Relaxed crystal structures

Ti (P6/mmm), relaxed in PBEsol:
{"group": "P6/mmm", "cell": {"a": 4.514, "c": 2.799}, "sites": [["Ti", "1a", 0, 0, 0], ["Ti", "2d", "1/3", "2/3", 0.5]]}

Ti2Co (Fd-3m), relaxed in PBEsol:
{"group": "Fd-3m", "origin": 2, "cell": {"a": 11.08}, "sites": [["Ti", "16c", 0, 0, 0], ["Ti", "48f", 0.4377, 0.125, 0.125], ["Co", "32e", 0.2165, 0.2165, 0.2165]]}

Ti5Ta (P6/mmm), relaxed in PBEsol:
{"group": "P6/mmm", "cell": {"a": 4.562, "c": 5.556}, "sites": [["Ta", "1a", 0, 0, 0], ["Ti", "1b", 0, 0, 0.5], ["Ti", "4h", "1/3", "2/3", 0.246]]}
